Relaxed point defects in Zn2VN3 (Cmc21)

Each is one defect in a periodic cell, named by the atoms that it adds and removes. Nearby atoms may have rearranged, and its site needn't be the most stable one. Unless it was free, the lattice is the bulk crystal's, which may come from another functional.

Ga in place of one Zn atom (GaN36V12Zn23, charge +1), loosely relaxed in r2SCAN:
72
Lattice="-9.4751 0 0 -4.7376 8.3328 0 0 0 -10.4508" pbc="T T T"
Zn -3.158 3.689 -10.442
Zn -7.894 6.463 -10.445
N -4.736 0.811 -8.66
N -4.747 6.377 -8.659
N -9.482 3.588 -8.646
N -8.01 0.994 -8.521
N -1.446 1.015 -8.44
N -6.184 3.779 -8.436
N -3.287 3.775 -8.429
N -8.021 6.549 -8.431
N -10.921 6.558 -8.44
V -9.474 1.877 -7.91
V -4.733 4.652 -7.899
V -9.467 7.423 -7.899
Zn -6.313 1.868 -7.838
Zn -3.162 1.87 -7.831
Zn -11.059 4.65 -7.83
Zn -7.89 4.644 -7.831
Zn -12.629 7.424 -7.837
Zn -6.32 7.427 -7.831
N -9.466 1.952 -6.059
N -4.733 4.741 -6.034
N -9.469 7.516 -6.035
N -6.187 1.779 -5.829
N -3.287 1.771 -5.82
N -8.028 4.549 -5.818
N -10.919 4.554 -5.816
N -12.764 7.329 -5.831
N -6.184 7.336 -5.819
V -4.742 0.901 -5.289
V -9.477 3.675 -5.29
V -4.74 6.458 -5.288
Zn -7.888 0.904 -5.239
Zn -1.578 0.911 -5.227
Zn -6.315 3.69 -5.228
Zn -3.157 3.687 -5.228
Zn -11.053 6.467 -5.229
Zn -7.892 6.465 -5.228
N -4.746 0.81 -3.419
N -9.475 3.578 -3.416
N -4.737 6.366 -3.416
N -8.03 0.992 -3.213
N -1.44 1.004 -3.202
N -6.183 3.782 -3.204
N -3.289 3.773 -3.204
N -10.917 6.555 -3.206
N -8.023 6.552 -3.205
V -9.461 1.868 -2.675
V -4.731 4.652 -2.673
V -9.465 7.427 -2.674
Zn -6.315 1.87 -2.632
Zn -3.16 1.864 -2.628
Zn -11.052 4.642 -2.625
Zn -7.894 4.645 -2.616
Zn -12.628 7.411 -2.628
Zn -6.315 7.42 -2.62
N -9.412 1.918 -0.767
N -4.723 4.76 -0.793
N -9.467 7.525 -0.795
N -6.252 1.758 -0.588
N -3.305 1.774 -0.602
N -10.921 4.549 -0.598
N -8.029 4.551 -0.591
N -6.182 7.335 -0.589
N -12.746 7.406 -0.584
V -4.742 0.897 -0.061
V -9.478 3.686 -0.059
V -4.744 6.469 -0.059
Ga -7.892 0.915 -0.014
Zn -1.592 0.917 -0.006
Zn -6.312 3.697 -0.001
Zn -11.052 6.462 -0.005
